Relaxed structures: Fm-3m Cu(110) on Ia-3d Y3Al5O12(110)

12 cells of Cu(110) on 1 of Y3Al5O12(110), with [001] along [1-1-1]; the film is strained by −3.1% and −3.1% in the plane and +3.2% along its normal. The learned potential PET-MAD placed the film on the substrate, for up to three pairs of terminations. DFT then relaxed up to 6 Å on each side of the interface, with the rest of the substrate held and the rest of the film rigid, and the same atoms of each slab alone.

The interface (Al50Cu120O120Y30), relaxed in r2SCAN+rVV10:
320
Lattice="10.3752 0 0 -3.4584 9.7819 0 0 0 48" pbc="T T F"
O 2.892 2.296 7.047
O 6.025 1.923 7.146
Y 6.268 4.743 7.401
Al 4.393 2.214 7.813
O -0.396 4.885 7.756
O 2.365 5.058 7.824
Y 1.126 3.179 7.915
O 9.148 1.067 8.042
Al 7.525 1.707 8.135
Y 0.945 6.583 8.241
O 2.607 8.514 8.154
O 4.731 6.338 8.383
Al 4.174 7.964 8.449
O 7.456 6.003 8.494
O 7.617 3.453 8.585
O 4.798 3.785 8.575
O 1.243 1.221 9.129
O 0.262 8.615 9.119
Al -1.569 4.86 9.179
Al 10.16 0.236 9.334
Al 3.474 4.933 9.254
Al 1.756 9.605 9.373
O 5.304 8.722 9.504
O 6.725 1.007 9.596
O 4.188 1.4 9.603
O 2.338 3.563 9.941
O -0.522 6.25 10.004
O -0.543 3.616 10.133
O 2.372 6.262 10.11
Al 2.487 1.818 10.165
Y 6.206 6.728 10.239
O -2.572 8.49 10.197
Al -0.863 7.964 10.269
Y 6.189 3.144 10.4
O 4.669 4.9 10.813
O 7.504 4.935 10.841
O 9.819 0.797 11.048
O 2.14 9.021 11.063
Al 9.49 2.49 11.409
Y 0.882 4.869 11.351
Y 7.756 0.021 11.483
Al 2.604 7.348 11.458
O 2.281 1.379 11.892
O 7.802 2.295 11.88
O 4.287 7.559 11.863
O -0.493 8.421 11.982
Al 4.314 4.298 12.428
Y -2.606 9.163 12.412
Y 4.281 0.581 12.491
O 5.27 2.787 12.46
Al 7.79 5.514 12.464
O 6.797 6.979 12.49
O 0.138 3.12 12.689
O 1.591 6.662 12.689
O 2.621 3.998 12.832
O -0.892 5.784 12.832
O 6.45 0.593 13.353
O 5.654 9.189 13.353
Al 1.729 2.446 13.521
Al 6.917 2.446 13.521
Al 0 7.336 13.521
Al 5.188 7.336 13.521
O 7.383 4.298 13.688
O 4.721 5.483 13.688
O 0.837 0.893 14.209
O 0.892 8.889 14.209
O 3.321 1.771 14.352
O -1.592 8.011 14.352
O 8.508 2.062 14.52
O 3.596 7.72 14.52
Al 9.511 0.611 14.579
Y -0.865 4.28 14.579
Y 2.594 5.502 14.579
Al 2.594 9.171 14.579
O 1.263 3.517 15.041
O 0.467 6.264 15.041
O 6.025 2.625 15.209
O 6.08 7.157 15.209
Y 2.594 0 15.638
Al 4.323 2.446 15.638
Y 6.052 4.891 15.638
Al -2.594 7.336 15.638
O 3.925 4.11 16.067
O 8.18 5.672 16.067
O 9.209 0.083 16.235
O 2.895 9.699 16.235
Y 7.781 1.834 16.697
Al 0.865 3.057 16.697
Al 0.865 6.725 16.697
Y 4.323 7.948 16.697
O -0.837 3.518 16.756
O 2.567 6.264 16.756
O 4.021 1.276 16.924
O -2.292 8.506 16.924
O 1.166 1.358 17.067
O 0.563 8.424 17.067
O 7.054 3.833 17.588
O 5.05 5.949 17.588
Al 0 0 17.756
Al 5.188 0 17.756
Al -1.729 4.891 17.756
Al 3.458 4.891 17.756
O 1.867 3.833 17.924
O -0.138 5.949 17.924
O 6.354 1.358 18.445
O 5.751 8.424 18.445
O 9.209 1.276 18.588
O 2.895 8.506 18.588
Y 2.594 1.834 18.815
Al 6.052 3.057 18.815
O 4.35 3.518 18.756
O 7.754 6.264 18.756
Al 6.052 6.725 18.815
Y -0.865 7.948 18.815
O 4.021 0.083 19.277
O -2.292 9.699 19.277
O -1.263 4.11 19.445
O 2.992 5.672 19.445
Y 7.781 0 19.874
Al -0.865 2.446 19.874
Y 0.865 4.891 19.874
Al 2.594 7.336 19.874
O 0.837 2.625 20.303
O 0.892 7.157 20.303
O 6.45 3.517 20.471
O 5.654 6.264 20.471
Al 4.323 0.611 20.933
Y 4.323 4.28 20.933
Y 7.781 5.502 20.933
Al -2.594 9.171 20.933
O 3.321 2.062 20.992
O -1.592 7.72 20.992
O 8.508 1.771 21.16
O 3.596 8.011 21.16
O 6.025 0.893 21.303
O 6.08 8.889 21.303
O 2.196 4.298 21.824
O -0.467 5.483 21.824
Al 1.729 2.446 21.992
Al 6.917 2.446 21.992
Al 0 7.336 21.992
Al 5.188 7.336 21.992
O 1.263 0.593 22.16
O 0.467 9.189 22.16
O 7.817 3.997 22.689
O 4.291 5.785 22.684
O 5.32 3.136 22.804
O 6.788 6.664 22.834
O 0.135 2.822 23.015
O 1.605 6.963 23.029
Y 2.601 9.145 23.024
Y 9.511 0.625 23.053
Al -0.851 4.285 23.065
Al 2.586 5.496 23.068
O 7.376 1.378 23.487
O 4.711 8.396 23.509
O 2.606 2.271 23.659
O -0.88 7.532 23.688
Y 2.564 0.002 24.043
Al 4.292 2.482 24.066
Y 6.057 4.891 24.114
Al -2.57 7.318 24.124
O 4.669 0.792 24.431
O -2.964 8.994 24.536
O -0.544 4.853 24.699
O 2.309 4.938 24.721
Al 7.785 1.886 25.116
Al 4.328 7.876 25.144
O 9.459 1.334 25.226
Y 0.916 3.097 25.233
Y 0.894 6.691 25.285
O 2.646 8.445 25.292
O 4.637 3.584 25.387
O 7.478 6.162 25.415
O 7.461 3.553 25.55
O 4.65 6.205 25.538
Al 5.091 0.1 26.022
O 1.681 1.024 26.074
O 6.675 1.028 26.222
O 0.198 8.762 26.178
Al -3.334 9.746 26.218
Al -1.658 4.912 26.277
Al 3.443 4.877 26.308
O 5.417 8.624 26.322
O -0.471 3.638 26.931
O -0.609 6.334 26.925
O 2.437 3.426 26.966
O 2.253 6.126 27.035
O 4.4 1.327 27.281
Y 5.988 3.12 27.251
Y 6.149 6.623 27.294
O -2.527 8.376 27.279
Al 2.668 1.738 27.395
Al -0.816 7.997 27.447
O 4.707 4.864 27.736
Y 7.839 0.032 27.795
O 9.947 0.801 27.775
O 7.548 4.981 27.802
O 7.823 2.22 28.235
Al -0.782 2.495 28.166
Cu 3.017 7.078 28.456
Cu 0.798 6.078 28.591
Cu 1.383 3.657 28.858
Cu 1.171 8.578 29.247
Cu 1.069 1.205 29.343
Cu 4.563 1.261 29.355
Cu 8.117 6.095 29.428
Cu -2.532 8.544 29.357
Cu 4.357 4.201 29.526
Cu 7.926 3.825 29.635
Cu 4.497 8.189 29.885
Cu 7.885 1.475 30.084
Cu -0.494 7.334 30.432
Cu 2.747 2.52 30.535
Cu -0.291 4.881 30.453
Cu -0.648 9.776 30.453
Cu 2.387 5.026 30.606
Cu -0.453 2.545 30.722
Cu 6.153 0.023 30.806
Cu 5.955 2.604 30.793
Cu 6.395 7.309 30.806
Cu 2.518 7.358 30.816
Cu 6.224 9.781 30.826
Cu 6.23 4.976 30.876
Cu 8.198 6.069 31.92
Cu 4.404 6.194 31.929
Cu -2.239 8.559 31.923
Cu 1.149 1.214 32.002
Cu 4.351 1.259 31.996
Cu 8.008 3.629 32.03
Cu 4.278 3.794 31.983
Cu 1.11 3.687 32.147
Cu 0.894 8.613 32.079
Cu 0.91 6.158 32.154
Cu 4.486 8.589 32.206
Cu 7.948 1.21 32.304
Cu 6.13 2.488 33.335
Cu 6.21 4.92 33.313
Cu 6.305 7.331 33.294
Cu 2.741 0.026 33.406
Cu 6.133 0.033 33.388
Cu -0.624 2.432 33.359
Cu 2.767 2.476 33.401
Cu -0.694 4.855 33.394
Cu 2.741 4.977 33.4
Cu -0.736 7.35 33.426
Cu 2.707 7.386 33.354
Cu 6.324 9.77 33.374
Cu 7.93 3.657 34.628
Cu 4.508 6.168 34.633
Cu 1.044 1.238 34.697
Cu 7.947 1.233 34.7
Cu 4.475 1.255 34.68
Cu 1.041 3.688 34.701
Cu 4.484 3.722 34.653
Cu 1.015 6.139 34.699
Cu 7.935 6.099 34.654
Cu -2.43 8.561 34.684
Cu 1.013 8.582 34.699
Cu 4.502 8.588 34.669
Cu 2.758 0.021 35.973
Cu 6.216 0.021 35.973
Cu 9.675 0.021 35.973
Cu -0.701 2.466 35.973
Cu 2.758 2.466 35.973
Cu 6.216 2.466 35.973
Cu -0.701 4.911 35.973
Cu 2.758 4.911 35.973
Cu 6.216 4.911 35.973
Cu -0.701 7.357 35.973
Cu 2.758 7.357 35.973
Cu 6.216 7.357 35.973
Cu 1.029 1.244 37.251
Cu 4.487 1.244 37.251
Cu 7.945 1.244 37.251
Cu 1.029 3.689 37.251
Cu 4.487 3.689 37.251
Cu 7.945 3.689 37.251
Cu 1.029 6.134 37.251
Cu 4.487 6.134 37.251
Cu 7.945 6.134 37.251
Cu -2.43 8.58 37.251
Cu 1.029 8.58 37.251
Cu 4.487 8.58 37.251
Cu 2.757 0.022 38.527
Cu 6.215 0.022 38.527
Cu 9.674 0.022 38.527
Cu -0.701 2.467 38.527
Cu 2.757 2.467 38.527
Cu 6.215 2.467 38.527
Cu -0.701 4.913 38.527
Cu 2.757 4.913 38.527
Cu 6.215 4.913 38.527
Cu -0.701 7.358 38.527
Cu 2.757 7.358 38.527
Cu 6.215 7.358 38.527
Cu 1.027 1.242 39.843
Cu 4.485 1.242 39.843
Cu 7.944 1.242 39.843
Cu 1.027 3.688 39.843
Cu 4.485 3.688 39.843
Cu 7.944 3.688 39.843
Cu 1.027 6.133 39.843
Cu 4.485 6.133 39.843
Cu 7.944 6.133 39.843
Cu -2.432 8.579 39.843
Cu 1.027 8.579 39.843
Cu 4.485 8.579 39.843
Cu 2.755 0.019 41.046
Cu 6.214 0.019 41.046
Cu 9.672 0.019 41.046
Cu -0.703 2.464 41.046
Cu 2.755 2.464 41.046
Cu 6.214 2.464 41.046
Cu -0.703 4.91 41.046
Cu 2.755 4.91 41.046
Cu 6.214 4.91 41.046
Cu -0.703 7.355 41.046
Cu 2.755 7.355 41.046
Cu 6.214 7.355 41.046

The strained slab of Fm-3m Cu(110) alone (Cu120), relaxed in r2SCAN+rVV10:
120
Lattice="10.3752 0 0 -3.4584 9.7819 0 0 0 25.6" pbc="T T F"
Cu 1.037 1.242 7.001
Cu 4.498 1.242 7.001
Cu 7.952 1.242 7.001
Cu 1.037 3.687 7.001
Cu 4.497 3.687 7.002
Cu 7.953 3.687 7.001
Cu 1.037 6.132 7.001
Cu 4.496 6.133 7.002
Cu 7.954 6.133 7.001
Cu -2.421 8.578 7.001
Cu 1.038 8.578 7.001
Cu 4.494 8.578 7.002
Cu 2.767 0.019 8.207
Cu 6.225 0.019 8.21
Cu 9.682 0.019 8.207
Cu -0.693 2.464 8.207
Cu 2.767 2.465 8.206
Cu 6.225 2.465 8.21
Cu -0.693 4.91 8.207
Cu 2.766 4.91 8.207
Cu 6.225 4.911 8.208
Cu -0.692 7.356 8.207
Cu 2.766 7.355 8.209
Cu 6.225 7.356 8.207
Cu 1.037 1.242 9.55
Cu 4.495 1.242 9.552
Cu 7.955 1.242 9.552
Cu 1.037 3.687 9.55
Cu 4.495 3.688 9.551
Cu 7.955 3.688 9.552
Cu 1.037 6.133 9.551
Cu 4.496 6.133 9.551
Cu 7.955 6.133 9.551
Cu -2.421 8.579 9.55
Cu 1.037 8.578 9.552
Cu 4.496 8.578 9.551
Cu 2.766 0.019 10.839
Cu 6.225 0.019 10.839
Cu 9.684 0.019 10.838
Cu -0.691 2.465 10.839
Cu 2.766 2.465 10.838
Cu 6.225 2.465 10.839
Cu -0.692 4.91 10.839
Cu 2.766 4.91 10.838
Cu 6.225 4.91 10.839
Cu -0.692 7.356 10.839
Cu 2.766 7.356 10.839
Cu 6.225 7.356 10.838
Cu 1.037 1.242 12.145
Cu 4.495 1.242 12.145
Cu 7.954 1.242 12.145
Cu 1.037 3.688 12.145
Cu 4.495 3.688 12.145
Cu 7.954 3.687 12.146
Cu 1.037 6.133 12.146
Cu 4.496 6.133 12.145
Cu 7.954 6.133 12.146
Cu -2.421 8.578 12.146
Cu 1.037 8.579 12.146
Cu 4.496 8.578 12.145
Cu 2.767 0.019 13.441
Cu 6.225 0.019 13.441
Cu 9.683 0.019 13.441
Cu -0.692 2.465 13.441
Cu 2.767 2.465 13.441
Cu 6.225 2.465 13.441
Cu -0.692 4.91 13.441
Cu 2.767 4.91 13.441
Cu 6.225 4.91 13.441
Cu -0.692 7.356 13.441
Cu 2.767 7.356 13.441
Cu 6.225 7.356 13.441
Cu 1.037 1.242 14.718
Cu 4.496 1.242 14.718
Cu 7.954 1.242 14.718
Cu 1.037 3.688 14.718
Cu 4.496 3.688 14.718
Cu 7.954 3.688 14.718
Cu 1.037 6.133 14.718
Cu 4.496 6.133 14.718
Cu 7.954 6.133 14.718
Cu -2.421 8.579 14.718
Cu 1.037 8.579 14.718
Cu 4.496 8.579 14.718
Cu 2.766 0.021 15.995
Cu 6.224 0.021 15.995
Cu 9.683 0.021 15.995
Cu -0.693 2.466 15.995
Cu 2.766 2.466 15.995
Cu 6.224 2.466 15.995
Cu -0.693 4.912 15.995
Cu 2.766 4.912 15.995
Cu 6.224 4.912 15.995
Cu -0.693 7.357 15.995
Cu 2.766 7.357 15.995
Cu 6.224 7.357 15.995
Cu 1.036 1.241 17.311
Cu 4.494 1.241 17.311
Cu 7.952 1.241 17.311
Cu 1.036 3.687 17.311
Cu 4.494 3.687 17.311
Cu 7.952 3.687 17.311
Cu 1.036 6.132 17.311
Cu 4.494 6.132 17.311
Cu 7.952 6.132 17.311
Cu -2.423 8.577 17.311
Cu 1.036 8.577 17.311
Cu 4.494 8.577 17.311
Cu 2.764 0.017 18.514
Cu 6.223 0.017 18.514
Cu 9.681 0.017 18.514
Cu -0.694 2.463 18.514
Cu 2.764 2.463 18.514
Cu 6.223 2.463 18.514
Cu -0.694 4.908 18.514
Cu 2.764 4.908 18.514
Cu 6.223 4.908 18.514
Cu -0.694 7.354 18.514
Cu 2.764 7.354 18.514
Cu 6.223 7.354 18.514
